Relaxed surfaces of Ba2ZnGe2O7 (P-421m)

Miller indices refer to the conventional cell with roughly a = 8.5 Å, c = 5.6 Å. A slab's termination, or an adsorbate's site, needn't be the most stable one. Unless it was free, the lattice is the bulk crystal's, which may come from another functional.

A (001) slab with H2O added as an adsorbate (8 Ba, 8 Ge, 2 H, 29 O and 4 Zn atoms), relaxed in r2SCAN with the first 15 atoms held:
51
Lattice="8.3638 0 0 0 8.3638 0 0 0 26.8638" pbc="T T F"
Ba 2.833 1.35 7.035
Ba 5.52 7.026 7.037
O 5.256 1.088 7.88
O 3.094 7.288 7.88
O 0.803 1.475 8.429
O 2.695 3.387 8.425
O 8.342 4.173 8.445
O 5.644 4.998 8.43
O 7.556 6.889 8.427
Ge 1.123 3.052 9.176
Ge 7.221 5.317 9.179
Zn 8.359 0.001 9.416
Zn 4.171 4.187 9.418
Ge 5.374 1.204 9.608
Ge 2.977 7.17 9.609
O 4.176 0.005 10.255
O 6.836 0.701 10.431
O 4.867 2.664 10.434
O 3.482 5.711 10.437
O 1.517 7.672 10.435
O 1.115 3.066 10.907
O 7.235 5.306 10.908
Ba 2.801 1.398 12.198
Ba 6.976 2.804 12.16
Ba 1.377 5.568 12.163
Ba 5.55 6.974 12.197
O 5.322 1.105 13.456
O 3.031 7.267 13.458
O 0.675 1.553 13.905
O 2.666 3.487 13.938
O 5.682 4.895 13.942
O 7.677 6.82 13.9
O 8.355 4.185 14.09
Zn 8.356 0.006 14.848
Ge 1.193 3.003 14.754
Ge 7.158 5.372 14.753
Zn 4.173 4.19 14.987
Ge 5.318 1.126 15.186
Ge 3.028 7.249 15.188
O 4.163 0.017 15.917
O 6.88 0.721 15.94
O 5.046 2.71 15.925
O 3.313 5.669 15.934
O 1.461 7.641 15.937
O 1.075 3.114 16.478
O 7.28 5.267 16.478
Ba 7.067 2.791 17.38
Ba 1.286 5.586 17.386
H 0.729 0.109 17.485
H 7.607 8.276 17.482
O 8.349 0.011 18.118

A (001) slab with NH3 added as an adsorbate (8 Ba, 8 Ge, 3 H, 1 N, 28 O and 4 Zn atoms), relaxed in r2SCAN with the first 15 atoms held:
52
Lattice="8.3638 0 0 0 8.3638 0 0 0 26.8638" pbc="T T F"
Ba 2.833 1.35 7.035
Ba 5.52 7.026 7.037
O 5.256 1.088 7.88
O 3.094 7.288 7.88
O 0.803 1.475 8.429
O 2.695 3.387 8.425
O 8.342 4.173 8.445
O 5.644 4.998 8.43
O 7.556 6.889 8.427
Ge 1.123 3.052 9.176
Ge 7.221 5.317 9.179
Zn 8.359 0.001 9.416
Zn 4.171 4.187 9.418
Ge 5.374 1.204 9.608
Ge 2.977 7.17 9.609
O 4.177 0.004 10.254
O 6.836 0.701 10.431
O 4.869 2.665 10.432
O 3.48 5.71 10.437
O 1.517 7.673 10.437
O 1.112 3.069 10.907
O 7.236 5.305 10.908
Ba 2.788 1.392 12.189
Ba 6.977 2.808 12.155
Ba 1.374 5.568 12.17
Ba 5.56 6.979 12.193
O 5.281 1.125 13.417
O 3.055 7.246 13.464
O 0.699 1.522 13.918
O 2.647 3.504 13.932
O 5.698 4.891 13.93
O 7.68 6.828 13.913
O 8.348 4.173 14.114
Ge 1.19 2.981 14.755
Ge 7.161 5.382 14.761
Zn 4.174 4.199 14.947
Zn 0.009 8.355 14.923
Ge 5.31 1.152 15.143
Ge 3.039 7.238 15.193
O 4.163 0.039 15.907
O 6.877 0.787 15.882
O 4.993 2.716 15.906
O 1.466 7.555 15.945
O 3.392 5.676 15.956
O 1.078 3.088 16.483
O 7.278 5.293 16.491
Ba 1.336 5.497 17.326
Ba 6.996 2.791 17.363
H 4.827 0.373 17.96
H 6.27 8.106 17.969
N 5.665 0.325 18.545
H 5.413 8.141 19.36

A (001) slab (8 Ba, 8 Ge, 28 O and 4 Zn atoms), relaxed in r2SCAN with the first 15 atoms held:
48
Lattice="8.3638 0 0 0 8.3638 0 0 0 26.8638" pbc="T T F"
Ba 2.833 1.35 7.035
Ba 5.52 7.026 7.037
O 5.256 1.088 7.88
O 3.094 7.288 7.88
O 0.803 1.475 8.429
O 2.695 3.387 8.425
O 8.342 4.173 8.445
O 5.644 4.998 8.43
O 7.556 6.889 8.427
Ge 1.123 3.052 9.176
Ge 7.221 5.317 9.179
Zn 8.359 0.001 9.416
Zn 4.171 4.187 9.418
Ge 5.374 1.204 9.608
Ge 2.977 7.17 9.609
O 4.176 0.005 10.255
O 6.835 0.699 10.432
O 4.868 2.665 10.433
O 3.481 5.71 10.437
O 1.516 7.672 10.436
O 1.114 3.067 10.907
O 7.236 5.307 10.909
Ba 2.792 1.389 12.196
Ba 6.974 2.803 12.161
Ba 1.375 5.568 12.161
Ba 5.559 6.986 12.195
O 5.294 1.13 13.45
O 3.054 7.248 13.449
O 0.68 1.527 13.922
O 2.65 3.486 13.926
O 5.698 4.875 13.923
O 7.661 6.845 13.924
O 8.356 4.186 14.1
Ge 1.186 2.985 14.749
Ge 7.157 5.383 14.748
Zn 8.355 0.004 14.945
Zn 4.172 4.184 14.942
Ge 5.306 1.139 15.18
Ge 3.042 7.233 15.179
O 4.178 0 15.909
O 6.882 0.816 15.929
O 4.975 2.712 15.934
O 3.367 5.658 15.929
O 1.468 7.561 15.93
O 1.067 3.104 16.477
O 7.275 5.27 16.477
Ba 7.005 2.847 17.323
Ba 1.334 5.526 17.322
